Relaxed point defects in AlIn4As5 (I-4m2)

Each is one defect in a periodic cell, named by the atoms that it adds and removes. Nearby atoms may have rearranged, and its site needn't be the most stable one. Unless it was free, the lattice is the bulk crystal's, which may come from another functional.

One As vacancy (Al5As24In20, charge +3), relaxed in r2SCAN:
49
Lattice="8.5061 4.253 0 4.253 -8.5061 0 2.1265 2.1265 -15.0672" pbc="T T T"
As 6.373 -4.256 -13.791
As 10.633 -4.262 -13.788
As 6.406 -0.005 -13.761
As 10.645 -0.003 -13.79
As 10.606 4.252 -13.765
In 8.497 -4.256 -12.28
In 4.251 -0.002 -12.28
In 12.767 -0.005 -12.262
In 8.545 0.017 -12.228
In 8.476 4.217 -12.225
As 8.583 -2.153 -10.693
As 4.17 -2.137 -10.694
As 12.68 -2.12 -10.689
As 4.325 2.137 -10.697
As 8.507 2.117 -10.634
In 6.381 -6.761 -9.457
In 6.377 -1.756 -9.462
In 6.398 2.078 -9.087
In 10.607 2.172 -9.078
In 10.63 -2.133 -9.05
As 10.593 -4.283 -7.558
As 10.68 0.021 -7.56
As 6.407 -0.055 -7.522
As 2.107 0.05 -7.511
In 4.261 -0.014 -6.027
In 8.552 0.005 -5.995
In 8.467 4.23 -5.99
In 3.878 -4.252 -5.619
In 8.894 -4.275 -5.614
As 4.264 -6.454 -4.377
As 4.276 -2.053 -4.38
As 8.507 -2.066 -4.379
As 4.236 2.03 -4.381
As 8.506 2.118 -4.444
In 2.097 -2.101 -2.854
In 6.406 2.091 -2.852
In 6.376 -6.38 -2.803
In 6.393 -2.139 -2.809
In 10.637 -2.122 -2.794
As 6.385 -4.258 -1.289
As 10.632 -4.28 -1.314
As 2.125 -0.007 -1.284
As 6.389 -0.009 -1.293
As 10.637 0.028 -1.303
Al 8.517 -4.261 -0.007
Al 4.253 -4.243 -0.004
Al 4.26 -0.013 -0.003
Al 8.513 0.005 -0.002
Al 8.497 4.241 -0.008

One As vacancy (Al5As24In20, charge -3), relaxed in r2SCAN:
49
Lattice="8.5061 4.253 0 4.253 -8.5061 0 2.1265 2.1265 -15.0672" pbc="T T T"
Al 14.87 -2.105 -15.056
Al 10.635 2.106 -15.048
As 10.67 -4.236 -13.75
As 6.399 -0.014 -13.777
As 10.616 4.256 -13.763
As 6.381 -4.248 -13.718
As 10.601 -0.036 -13.734
In 4.259 -0.013 -12.214
In 8.555 -4.226 -12.135
In 8.477 -0.068 -12.104
In 12.719 -0.051 -12.134
In 8.533 4.288 -12.104
As 4.24 -2.123 -10.675
As 4.295 2.096 -10.676
As 8.511 2.112 -10.61
As 8.389 -2.164 -10.486
As 12.885 -2.116 -10.495
In 10.64 -2.133 -9.063
In 6.377 2.072 -9.04
In 10.657 2.169 -9.048
In 6.634 -5.82 -8.87
In 6.138 -2.717 -8.848
As 6.384 -0.183 -7.593
As 2.13 0.174 -7.596
As 10.435 -4.283 -7.478
As 10.836 0.019 -7.48
In 7.914 -4.513 -6.221
In 4.845 -3.993 -6.208
In 8.559 -0.049 -6.051
In 8.461 4.306 -6.052
In 4.257 0.003 -5.985
As 4.279 -6.246 -4.573
As 8.472 -2.26 -4.578
As 8.513 2.128 -4.485
As 4.229 -2.105 -4.392
As 4.267 2.111 -4.395
In 10.625 -2.124 -3.033
In 6.339 -6.428 -2.941
In 2.102 -2.129 -2.882
In 6.412 -2.094 -2.941
In 6.405 2.131 -2.898
As 6.375 -4.268 -1.358
As 10.644 -4.216 -1.349
As 2.109 0 -1.293
As 6.401 -0.003 -1.304
As 10.615 -0.036 -1.33
Al 4.257 -4.276 -0.022
Al 8.5 -4.257 -0.037
Al 4.266 0.005 0.001

One As vacancy (Al5As24In20, charge +1), relaxed in r2SCAN:
49
Lattice="8.5061 4.253 0 4.253 -8.5061 0 2.1265 2.1265 -15.0672" pbc="T T T"
Al 10.631 -2.171 -15.054
Al 10.649 2.168 -15.054
As 10.652 -4.293 -13.752
As 6.395 -4.241 -13.781
As 6.366 -0.013 -13.77
As 10.642 -0.003 -13.77
As 10.628 4.285 -13.75
In 8.513 -4.277 -12.211
In 4.251 0 -12.192
In 8.51 -0.001 -12.223
In 12.769 0.004 -12.212
In 8.513 4.25 -12.182
As 8.504 -2.135 -10.662
As 4.248 -2.131 -10.634
As 12.762 -2.122 -10.635
As 4.235 2.122 -10.626
As 8.519 2.115 -10.634
In 6.369 -6.411 -9.075
In 6.393 -2.137 -9.117
In 10.617 -2.117 -9.119
In 6.381 2.122 -9.122
In 10.633 2.136 -9.072
As 6.321 -4.252 -7.522
As 10.675 -4.243 -7.539
As 2.12 -0.007 -7.477
As 6.331 -0.012 -7.538
As 10.697 -0.018 -7.515
In 8.502 -4.609 -6.186
In 8.509 0.337 -6.187
In 4.26 -4.258 -5.858
In 4.244 -0.045 -5.915
In 8.505 4.287 -5.913
As 4.539 -2.126 -4.342
As 12.496 -2.133 -4.334
As 4.193 2.098 -4.337
As 8.581 2.139 -4.343
In 6.948 -2.122 -2.968
In 10.108 -2.13 -2.95
In 6.217 -6.362 -2.837
In 2.31 -2.139 -2.848
In 6.389 2.122 -2.805
As 6.415 -4.209 -1.347
As 10.6 -4.219 -1.325
As 2.133 -0.001 -1.313
As 6.43 -0.048 -1.326
As 10.613 -0.032 -1.341
Al 4.261 -4.249 -0.053
Al 12.751 -4.236 -0.025
Al 4.276 -0.023 -0.027

One As vacancy (Al5As24In20, charge -1), relaxed in r2SCAN:
49
Lattice="8.5061 4.253 0 4.253 -8.5061 0 2.1265 2.1265 -15.0672" pbc="T T T"
Al 6.39 2.138 -15.051
Al 10.608 2.081 -15.04
As 6.354 -0.015 -13.76
As 10.643 4.256 -13.767
As 6.383 -4.259 -13.747
As 10.682 -4.213 -13.707
As 10.614 -0.052 -13.677
In 4.246 0 -12.156
In 8.51 -4.211 -12.145
In 8.435 -0.117 -12.107
In 12.78 -0.054 -12.119
In 8.581 4.336 -12.105
As 8.513 2.112 -10.691
As 4.273 -2.142 -10.619
As 4.262 2.143 -10.62
As 8.333 -2.204 -10.423
As 12.971 -2.078 -10.419
In 10.652 -2.134 -9.131
In 6.425 2.138 -9.123
In 10.61 2.109 -9.13
In 6.08 -2.337 -8.653
In 6.709 -6.169 -8.65
As 10.632 -4.257 -7.555
As 10.647 -0.003 -7.564
As 2.15 -0.045 -7.507
As 6.364 0.043 -7.502
In 8.248 -4.59 -6.42
In 4.525 -3.92 -6.425
In 8.516 -0.029 -5.984
In 8.512 4.285 -5.978
In 4.253 -0.003 -5.89
As 4.314 -6.17 -4.671
As 8.424 -2.331 -4.672
As 4.259 -2.174 -4.419
As 8.509 2.124 -4.433
As 4.234 2.163 -4.42
In 10.617 -2.138 -3.125
In 6.316 -6.36 -2.942
In 2.115 -2.159 -2.867
In 6.425 -2.152 -2.937
In 6.382 2.138 -2.882
As 10.646 -4.193 -1.379
As 10.583 -0.083 -1.363
As 6.37 -4.258 -1.31
As 2.137 0.018 -1.339
As 6.381 -0.026 -1.326
Al 4.262 -8.494 -0.027
Al 4.219 -4.278 -0.028
Al 8.513 -4.246 -0.013

One As vacancy (Al5As24In20, charge +2, atomic moments summing to 0.4 μB), relaxed in r2SCAN:
49
Lattice="8.5061 4.253 0 4.253 -8.5061 0 2.1265 2.1265 -15.0672" pbc="T T T"
Al 6.391 2.119 -15.063
As 6.379 -4.261 -13.778
As 10.653 -4.253 -13.768
As 10.63 -0.008 -13.773
As 10.626 4.246 -13.755
As 6.383 -0.003 -13.748
In 8.512 -4.262 -12.252
In 4.247 0.002 -12.212
In 8.515 -0.001 -12.203
In 12.759 -0.013 -12.239
In 8.511 4.239 -12.192
As 8.559 -2.163 -10.662
As 4.2 -2.149 -10.662
As 12.729 -2.108 -10.644
As 4.281 2.148 -10.65
As 8.506 2.117 -10.637
In 6.38 -1.911 -9.298
In 6.38 -6.511 -9.211
In 10.639 -2.132 -9.064
In 6.391 2.089 -9.096
In 10.61 2.17 -9.086
As 10.578 -4.281 -7.551
As 10.694 0.021 -7.556
As 2.098 0.033 -7.497
As 6.408 -0.035 -7.505
In 4.254 -0.02 -5.99
In 8.569 -0.005 -5.977
In 8.451 4.23 -5.97
In 4.174 -4.263 -5.857
In 8.58 -4.282 -5.865
As 4.273 -6.419 -4.419
As 4.287 -2.109 -4.412
As 8.49 -2.115 -4.427
As 4.23 2.074 -4.414
As 8.507 2.112 -4.436
In 2.118 -2.135 -2.877
In 10.633 -2.13 -2.871
In 6.389 2.121 -2.877
In 6.376 -6.396 -2.836
In 6.393 -2.127 -2.838
As 6.382 -4.261 -1.303
As 10.639 -4.261 -1.324
As 2.138 -0.02 -1.301
As 6.381 0.004 -1.308
As 10.629 -0.003 -1.318
Al 4.25 -4.251 -0.006
Al 8.515 -4.257 -0.013
Al 8.506 -0.001 -0.004
Al 8.51 4.239 -0.01

One As vacancy (Al5As24In20, charge -2, atomic moments summing to 0.6 μB), relaxed in r2SCAN:
49
Lattice="8.5061 4.253 0 4.253 -8.5061 0 2.1265 2.1265 -15.0672" pbc="T T T"
Al 10.636 2.119 -15.061
Al 6.375 -6.369 -15.047
As 10.668 -4.246 -13.763
As 6.399 -0.007 -13.768
As 10.597 -0.022 -13.761
As 10.623 4.246 -13.751
As 6.38 -4.252 -13.719
In 8.564 -4.234 -12.16
In 4.264 -0.015 -12.2
In 12.703 -0.037 -12.163
In 8.489 -0.028 -12.127
In 8.525 4.257 -12.126
As 4.239 -2.131 -10.665
As 4.271 2.106 -10.667
As 12.809 -2.128 -10.556
As 8.505 2.116 -10.582
As 8.453 -2.147 -10.549
In 6.495 -5.818 -9.009
In 6.264 -2.719 -8.995
In 10.633 -2.13 -9.039
In 6.349 2.043 -9.038
In 10.665 2.202 -9.037
As 6.407 -0.246 -7.606
As 2.103 0.236 -7.601
As 10.382 -4.299 -7.47
As 10.884 0.037 -7.472
In 7.929 -4.384 -6.068
In 4.84 -4.124 -6.072
In 8.585 -0.043 -6.051
In 8.429 4.295 -6.051
In 4.261 -0.002 -6.023
As 4.266 -6.314 -4.51
As 8.496 -2.193 -4.507
As 8.511 2.126 -4.495
As 4.25 -2.099 -4.413
As 4.257 2.094 -4.416
In 10.634 -2.124 -2.96
In 6.355 -6.445 -2.916
In 2.112 -2.138 -2.904
In 6.402 -2.08 -2.914
In 6.398 2.141 -2.916
As 6.377 -4.268 -1.361
As 10.649 -4.235 -1.333
As 2.116 -0.023 -1.294
As 6.395 0.019 -1.312
As 10.626 -0.018 -1.321
Al 4.266 -4.271 -0.012
Al 8.5 -4.26 -0.038
Al 4.266 0.001 -0.005

One As vacancy (Al5As24In20, charge -4, atomic moments summing to 0.5 μB), relaxed in r2SCAN:
49
Lattice="8.5061 4.253 0 4.253 -8.5061 0 2.1265 2.1265 -15.0672" pbc="T T T"
Al 14.875 -2.113 -15.056
Al 10.641 2.116 -15.062
As 10.642 -4.253 -13.754
As 6.392 -0.01 -13.764
As 10.631 4.253 -13.757
As 6.383 -4.251 -13.724
As 10.627 -0.02 -13.75
In 4.262 -0.017 -12.159
In 8.539 -4.251 -12.115
In 8.501 -0.055 -12.129
In 12.733 -0.028 -12.121
In 8.517 4.282 -12.131
As 4.306 -2.133 -10.616
As 4.229 2.098 -10.616
As 8.515 2.115 -10.621
As 8.406 -2.146 -10.529
As 12.868 -2.13 -10.538
In 10.64 -2.134 -9.09
In 6.368 2.107 -9.045
In 10.67 2.13 -9.047
In 6.5 -5.828 -8.773
In 6.271 -2.711 -8.747
As 6.374 -0.122 -7.589
As 2.137 0.115 -7.596
As 10.496 -4.258 -7.487
As 10.775 -0.011 -7.482
In 7.927 -4.362 -6.322
In 4.831 -4.146 -6.31
In 4.255 0.008 -5.977
In 8.524 -0.038 -6.04
In 8.491 4.293 -6.044
As 4.264 -6.278 -4.529
As 4.239 -2.165 -4.459
As 8.485 -2.23 -4.534
As 8.507 2.127 -4.465
As 4.255 2.179 -4.457
In 6.362 -6.415 -2.952
In 6.386 -2.1 -2.954
In 10.623 -2.128 -2.992
In 2.135 -2.123 -2.912
In 6.367 2.126 -2.918
As 6.375 -4.26 -1.348
As 10.637 -4.238 -1.331
As 2.115 0 -1.305
As 6.391 -0.007 -1.309
As 10.628 -0.016 -1.325
Al 4.259 -4.269 -0.01
Al 8.498 -4.262 -0.025
Al 4.259 -0.004 -0.003

One Al vacancy (Al4As25In20, charge -3), relaxed in r2SCAN:
49
Lattice="8.5061 4.253 0 4.253 -8.5061 0 2.1265 2.1265 -15.0672" pbc="T T T"
Al 6.367 -2.123 -14.991
Al 10.648 2.13 -14.993
As 6.373 -4.332 -13.922
As 10.635 4.34 -13.924
As 10.632 -4.252 -13.759
As 6.381 0.046 -13.747
As 10.633 -0.041 -13.749
In 8.412 -4.228 -12.302
In 4.156 -0.019 -12.282
In 12.856 0.026 -12.278
In 8.598 4.23 -12.3
In 8.507 0.001 -12.193
As 12.767 -2.13 -10.688
As 4.236 2.135 -10.688
As 4.249 -2.121 -10.643
As 8.506 -2.142 -10.636
As 8.505 2.143 -10.635
In 6.375 -6.38 -9.127
In 6.373 -2.122 -9.096
In 10.655 -2.128 -9.119
In 6.351 2.131 -9.125
In 10.636 2.123 -9.09
As 6.371 -4.26 -7.531
As 10.638 -4.252 -7.539
As 2.121 0.01 -7.53
As 6.382 0.013 -7.531
As 10.637 -0.008 -7.524
In 8.504 -4.252 -5.973
In 4.254 0.002 -5.964
In 4.254 -4.281 -5.942
In 8.508 0.028 -5.947
In 8.505 4.252 -5.944
As 4.246 -6.394 -4.375
As 4.235 -2.131 -4.424
As 8.524 -2.121 -4.426
As 4.253 2.131 -4.421
As 8.513 2.14 -4.377
In 6.379 -2.126 -2.876
In 6.401 -6.478 -2.79
In 10.611 -2.216 -2.762
In 2.145 -2.032 -2.763
In 6.354 2.229 -2.79
As 6.343 -4.252 -1.322
As 6.422 0.002 -1.325
As 10.634 0.002 -1.3
As 10.722 -4.258 -1.141
As 2.045 0.007 -1.141
Al 8.512 -4.272 -0.077
Al 4.254 0.024 -0.079

One Al vacancy (Al4As25In20, charge -2, atomic moments summing to 0.5 μB), loosely relaxed in r2SCAN:
49
Lattice="8.5061 4.253 0 4.253 -8.5061 0 2.1265 2.1265 -15.0672" pbc="T T T"
Al 6.373 -2.111 -15.036
Al 10.645 2.132 -14.99
As 6.367 -4.309 -13.91
As 10.627 4.351 -13.93
As 10.641 -4.257 -13.765
As 6.384 0.03 -13.746
As 10.617 -0.033 -13.737
In 8.449 -4.275 -12.297
In 4.163 -0.011 -12.294
In 12.819 -0.008 -12.269
In 8.591 4.235 -12.292
In 8.497 -0.002 -12.177
As 8.482 -2.163 -10.653
As 4.254 -2.127 -10.669
As 12.763 -2.14 -10.675
As 4.23 2.117 -10.677
As 8.504 2.147 -10.64
In 6.369 -6.378 -9.112
In 6.362 -2.129 -9.094
In 10.634 -2.139 -9.125
In 6.355 2.129 -9.121
In 10.641 2.121 -9.104
As 6.364 -4.257 -7.52
As 10.63 -4.255 -7.539
As 2.134 0.006 -7.532
As 6.381 0.012 -7.53
As 10.631 -0.007 -7.536
In 8.501 -4.256 -5.965
In 4.258 0.006 -5.955
In 8.51 0.018 -5.955
In 8.507 4.255 -5.962
In 4.239 -4.273 -5.943
As 4.256 -6.394 -4.384
As 4.229 -2.12 -4.409
As 8.53 -2.123 -4.42
As 4.279 2.136 -4.397
As 8.519 2.145 -4.39
In 6.383 -2.116 -2.883
In 6.402 -6.463 -2.797
In 10.63 -2.19 -2.778
In 2.123 -2.037 -2.768
In 6.397 2.211 -2.782
As 6.359 -4.241 -1.332
As 6.423 -0.001 -1.316
As 10.628 0.012 -1.302
As 10.712 -4.232 -1.135
As 2.059 0.02 -1.142
Al 4.264 0.014 -0.066
Al 8.502 -4.26 -0.049

One In vacancy (Al5As25In19, charge -3), loosely relaxed in r2SCAN:
49
Lattice="8.5061 4.253 0 4.253 -8.5061 0 2.1265 2.1265 -15.0672" pbc="T T T"
Al 6.372 -2.137 -15.032
Al 10.615 -2.133 -15.041
Al 2.129 2.121 -15.039
Al 6.394 2.132 -15.043
Al 10.64 2.129 -15.033
As 6.376 -4.261 -13.72
As 10.634 -4.255 -13.712
As 6.367 0.004 -13.726
As 10.647 -0.009 -13.721
As 10.641 4.249 -13.722
In 8.507 -4.38 -12.083
In 12.761 -0.112 -12.063
In 8.505 -0.006 -12.14
In 4.257 0.099 -12.068
In 8.508 4.368 -12.084
As 8.517 -2.154 -10.615
As 4.255 -2.131 -10.62
As 8.493 2.142 -10.618
As 13.093 -2.133 -10.414
As 3.92 2.116 -10.418
In 10.759 -2.137 -9.182
In 6.251 2.131 -9.181
In 6.377 -2.252 -8.992
In 10.633 2.251 -9
As 2.129 0.337 -7.76
As 6.373 -4.586 -7.747
As 6.364 -0.005 -7.553
As 10.65 0.003 -7.559
As 10.631 -4.256 -7.548
In 4.364 -4.255 -6.087
In 8.396 -4.25 -6.111
In 4.135 0 -6.093
In 8.619 4.247 -6.118
In 8.51 -0.001 -6.025
As 4.25 -6.389 -4.468
As 4.249 -2.126 -4.474
As 8.496 -2.146 -4.46
As 4.249 2.132 -4.47
As 8.519 2.146 -4.46
In 6.375 -6.379 -2.916
In 2.135 -2.136 -2.9
In 6.366 -2.115 -2.91
In 10.637 -2.14 -2.914
In 6.371 2.136 -2.921
As 10.626 -4.257 -1.307
As 6.364 -4.25 -1.312
As 2.135 0.002 -1.311
As 6.391 0.007 -1.315
As 10.632 -0.013 -1.311

One In vacancy (Al5As25In19, charge -2, atomic moments summing to 0.6 μB), relaxed in r2SCAN:
49
Lattice="8.5061 4.253 0 4.253 -8.5061 0 2.1265 2.1265 -15.0672" pbc="T T T"
Al 6.376 -2.145 -15.041
Al 10.623 -2.13 -15.044
Al 2.136 2.128 -15.034
Al 6.4 2.133 -15.045
Al 10.644 2.137 -15.038
As 6.384 -4.255 -13.71
As 10.642 -4.249 -13.719
As 6.378 -0.002 -13.741
As 10.643 -0.001 -13.734
As 10.644 4.255 -13.715
In 8.508 -0.007 -12.153
In 8.523 -4.39 -12.097
In 12.748 -0.112 -12.091
In 4.278 0.114 -12.091
In 8.517 4.361 -12.096
As 8.52 -2.161 -10.622
As 4.244 -2.123 -10.644
As 8.498 2.146 -10.617
As 13.059 -2.116 -10.433
As 3.928 2.113 -10.434
In 10.748 -2.123 -9.174
In 6.253 2.114 -9.191
In 6.366 -2.248 -9.056
In 10.637 2.26 -9.027
As 6.355 -4.536 -7.686
As 2.133 0.323 -7.707
As 10.636 -4.264 -7.56
As 6.343 -0.028 -7.56
As 10.642 0.019 -7.558
In 4.325 -4.257 -6.055
In 8.432 -4.282 -6.091
In 4.143 -0.016 -6.069
In 8.601 4.249 -6.094
In 8.494 -0.001 -6.037
As 4.238 -6.393 -4.458
As 4.252 -2.13 -4.452
As 8.493 -2.146 -4.472
As 4.262 2.116 -4.459
As 8.514 2.135 -4.46
In 6.375 -6.378 -2.912
In 2.13 -2.133 -2.892
In 6.377 -2.12 -2.899
In 10.622 -2.142 -2.906
In 6.382 2.138 -2.904
As 6.374 -4.253 -1.31
As 10.635 -4.254 -1.299
As 2.138 0.007 -1.307
As 6.396 0.006 -1.311
As 10.631 -0.009 -1.31

One interstitial As atom (Al5As26In20, charge +1), relaxed in r2SCAN:
51
Lattice="8.5061 4.253 0 4.253 -8.5061 0 2.1265 2.1265 -15.0672" pbc="T T T"
Al 2.921 1.509 -15.055
Al 10.458 -2.073 -14.971
Al 6.325 -1.944 -15.022
Al 10.738 2.042 -15.032
Al 6.65 2.159 -15.003
As 10.642 -4.221 -13.751
As 10.596 -0.004 -13.658
As 6.417 0.109 -13.665
As 6.226 -3.938 -13.561
As 10.726 4.032 -13.579
In 8.514 -4.278 -12.184
In 8.502 0.027 -12.072
In 8.478 4.307 -12.149
In 4.36 -0.045 -12.034
In 12.625 0.016 -12.015
As 8.488 -2.146 -10.611
As 12.746 -2.133 -10.558
As 4.241 2.14 -10.612
As 8.521 2.184 -10.586
As 4.267 -2.129 -10.486
In 6.387 -6.373 -9.054
In 6.376 2.196 -9.079
In 6.418 -2.123 -8.987
In 10.59 -2.115 -9.035
In 10.62 2.188 -8.995
As 6.402 -4.275 -7.505
As 10.612 -4.229 -7.486
As 10.608 0.029 -7.504
As 2.128 0.055 -7.461
As 6.34 0.076 -7.545
In 4.266 -4.269 -6.006
In 8.448 0.119 -6.009
In 8.49 4.32 -5.966
In 8.499 -4.267 -5.936
In 4.262 0.079 -5.927
As 4.3 -2.128 -4.498
As 8.359 -2.044 -4.548
As 4.22 -6.351 -4.394
As 8.493 2.208 -4.397
As 4.23 2.17 -4.318
In 10.456 -1.994 -3.059
In 2.189 -2.207 -2.999
In 6.351 -2.102 -2.863
In 6.299 -6.384 -2.775
In 6.4 2.166 -2.814
As 10.245 -4.08 -1.423
As 2.633 -0.122 -1.438
As 6.283 -4.213 -1.268
As 6.555 0.02 -1.285
As 10.64 0.021 -1.333
As 3.803 -7.239 -0.645

One interstitial As atom (Al5As26In20, charge +3), relaxed in r2SCAN:
51
Lattice="8.5061 4.253 0 4.253 -8.5061 0 2.1265 2.1265 -15.0672" pbc="T T T"
As 6.407 -4.261 -13.79
As 10.605 -4.247 -13.815
As 6.357 0.02 -13.781
As 10.641 0.003 -13.787
As 10.658 4.249 -13.806
In 8.502 4.25 -12.356
In 8.495 -0.087 -12.305
In 12.784 0.066 -12.302
In 8.523 -4.238 -12.238
In 4.24 -0.02 -12.235
As 4.294 -2.144 -10.674
As 8.47 -2.12 -10.666
As 4.253 2.125 -10.722
As 12.759 -2.146 -10.62
As 8.505 2.144 -10.617
In 6.5 -6.258 -9.087
In 6.378 -2.12 -9.097
In 10.519 -2.001 -9.095
In 6.251 2.018 -9.077
In 10.762 2.006 -9.088
As 8.514 4.238 -9.074
As 10.647 -4.24 -7.554
As 2.119 0.002 -7.553
As 6.4 -4.2 -7.511
As 6.362 -0.041 -7.508
As 10.637 0 -7.456
In 4.287 -4.264 -5.943
In 8.427 -4.221 -5.865
In 4.341 -0.022 -5.854
In 8.481 0.008 -5.948
In 8.509 4.253 -5.807
As 4.26 -6.345 -4.381
As 4.238 -2.16 -4.396
As 8.525 -2.09 -4.394
As 4.243 2.137 -4.41
As 8.495 2.089 -4.384
In 2.115 -2.129 -2.853
In 6.379 -2.126 -2.866
In 6.378 -6.371 -2.838
In 10.641 -2.114 -2.84
In 6.37 2.131 -2.848
As 6.382 -4.241 -1.308
As 10.634 -4.246 -1.312
As 2.131 -0.002 -1.322
As 6.38 -0.004 -1.316
As 10.637 0.008 -1.301
Al 4.256 -4.241 -0.017
Al 8.508 -4.248 -0.036
Al 0.008 0.001 -0.037
Al 4.252 0.002 -0.039
Al 8.506 0.005 -0.037

One interstitial As atom (Al5As26In20, charge -1), loosely relaxed in r2SCAN:
51
Lattice="8.5061 4.253 0 4.253 -8.5061 0 2.1265 2.1265 -15.0672" pbc="T T T"
Al 6.451 -2.105 -15.002
Al 10.657 -2.122 -14.996
Al 14.788 -2.107 -15.012
Al 10.953 2.139 -14.888
As 6.363 -4.229 -13.697
As 10.58 -4.234 -13.69
As 6.446 0.038 -13.729
As 10.735 -0.016 -13.678
As 10.776 4.347 -13.596
In 8.57 0.065 -12.181
In 8.527 4.242 -12.215
In 8.478 -4.2 -12.137
In 12.81 -0.001 -12.072
In 4.383 0.106 -12.074
As 12.782 -2.155 -10.588
As 4.269 -2.075 -10.591
As 8.474 -2.068 -10.618
As 8.521 2.163 -10.599
As 4.286 2.211 -10.532
In 10.615 -2.133 -9.112
In 10.646 2.181 -9.054
In 6.386 -6.39 -9.031
In 6.376 -2.066 -9.044
In 6.42 2.18 -9.019
As 6.337 -4.219 -7.554
As 10.547 -0.006 -7.586
As 10.637 -4.205 -7.488
As 2.121 0.013 -7.455
As 6.351 0.046 -7.481
In 4.16 -4.328 -6.077
In 8.453 -4.226 -6.017
In 8.476 0.029 -5.951
In 4.248 0.023 -5.891
In 8.488 4.248 -5.906
As 4.211 -2.244 -4.542
As 4.27 -6.363 -4.401
As 8.558 -2.114 -4.44
As 8.542 2.115 -4.361
As 4.252 2.223 -4.435
In 6.401 -2.394 -3.003
In 6.405 -6.416 -2.84
In 10.659 -2.065 -2.842
In 2.203 -2.05 -2.826
In 6.418 2.156 -2.824
As 5.296 -0.246 -2.209
As 10.58 -4.174 -1.299
As 10.782 0.054 -1.294
As 6.432 -4.309 -1.238
As 1.988 0.026 -1.216
As 6.703 0.846 -0.4
Al 4.237 0.014 -0.012

One interstitial As atom (Al5As26In20, charge -3), loosely relaxed in r2SCAN:
51
Lattice="8.5061 4.253 0 4.253 -8.5061 0 2.1265 2.1265 -15.0672" pbc="T T T"
Al 10.594 6.302 -15.03
Al 6.388 2.041 -14.823
As 6.381 -0.502 -14.169
As 10.603 -3.889 -13.991
As 6.362 -4.4 -13.723
As 10.575 0.141 -13.735
As 10.638 4.236 -13.696
As 6.531 2.024 -12.405
In 4.491 0.084 -12.323
In 8.308 0.05 -12.297
In 8.621 -4.259 -12.244
In 8.366 4.107 -12.205
In 12.714 0.025 -12.147
As 12.68 -2.167 -10.653
As 8.523 -2.08 -10.678
As 4.327 -2.039 -10.641
As 4.085 2.176 -10.51
As 8.837 2.121 -10.378
In 6.449 2.185 -9.226
In 6.439 -2.109 -9.112
In 10.602 -2.031 -9.075
In 6.24 -6.324 -9.023
In 10.86 2.253 -8.869
As 10.62 -4.222 -7.559
As 6.414 0.056 -7.584
As 6.298 -4.191 -7.489
As 10.708 0.037 -7.428
As 2.154 0.122 -7.372
In 8.477 -4.259 -6.042
In 4.348 0.048 -5.98
In 8.507 0.044 -5.99
In 8.461 4.231 -5.958
In 4.271 -4.247 -5.84
As 8.407 -2.133 -4.499
As 4.298 -6.422 -4.385
As 4.197 -2.054 -4.407
As 4.32 2.146 -4.438
As 8.483 2.129 -4.365
In 10.562 -2.187 -3.024
In 6.474 -6.497 -2.873
In 6.306 -2.092 -2.864
In 2.117 -2.118 -2.798
In 6.356 2.127 -2.789
As 6.366 -4.304 -1.467
As 10.537 -0.122 -1.445
As 10.626 -4.193 -1.339
As 2.146 -0.034 -1.193
As 6.331 -0.005 -1.242
Al 4.2 -4.652 -0.244
Al 8.444 -3.975 -0.108
Al 8.498 0.059 -0.001

One interstitial As atom (Al5As26In20, charge +2, atomic moments summing to 0.5 μB), loosely relaxed in r2SCAN:
51
Lattice="8.5061 4.253 0 4.253 -8.5061 0 2.1265 2.1265 -15.0672" pbc="T T T"
As 6.388 -4.232 -13.802
As 10.629 -4.228 -13.798
As 6.366 0.032 -13.795
As 10.662 0.024 -13.792
As 10.629 4.27 -13.798
In 8.509 -4.221 -12.26
In 8.514 -0.1 -12.31
In 4.24 0.008 -12.259
In 8.503 4.268 -12.268
In 12.786 -0.019 -12.246
As 4.318 -2.123 -10.727
As 8.485 -2.128 -10.667
As 12.753 -2.123 -10.658
As 4.203 2.143 -10.734
As 8.494 2.097 -10.688
In 6.402 -6.325 -9.121
In 6.38 -2.124 -9.115
In 10.591 -2.076 -9.141
In 6.211 2.019 -9.114
In 10.795 1.994 -9.142
As 8.519 3.825 -8.724
As 6.399 -4.228 -7.55
As 10.554 -4.217 -7.517
As 2.21 0.02 -7.522
As 6.366 -0.03 -7.526
As 10.652 -0.021 -7.519
In 4.287 -4.234 -5.995
In 8.511 0.037 -6.008
In 8.388 -4.216 -5.851
In 4.373 -0.015 -5.829
In 8.506 4.294 -5.781
As 4.261 -6.293 -4.38
As 4.252 -2.163 -4.39
As 8.512 -2.054 -4.414
As 4.239 2.146 -4.387
As 8.499 2.102 -4.403
In 2.118 -2.113 -2.86
In 6.388 -2.105 -2.857
In 10.625 -2.093 -2.855
In 6.375 -6.36 -2.823
In 6.377 2.147 -2.849
As 6.389 -4.223 -1.304
As 10.636 -4.226 -1.323
As 2.127 0.006 -1.315
As 6.38 0.02 -1.312
As 10.63 0.027 -1.31
Al 4.256 -8.484 -0.025
Al 4.252 -4.227 -0.023
Al 8.516 -4.228 -0.024
Al 4.255 0.03 -0.028
Al 8.506 0.024 -0.024
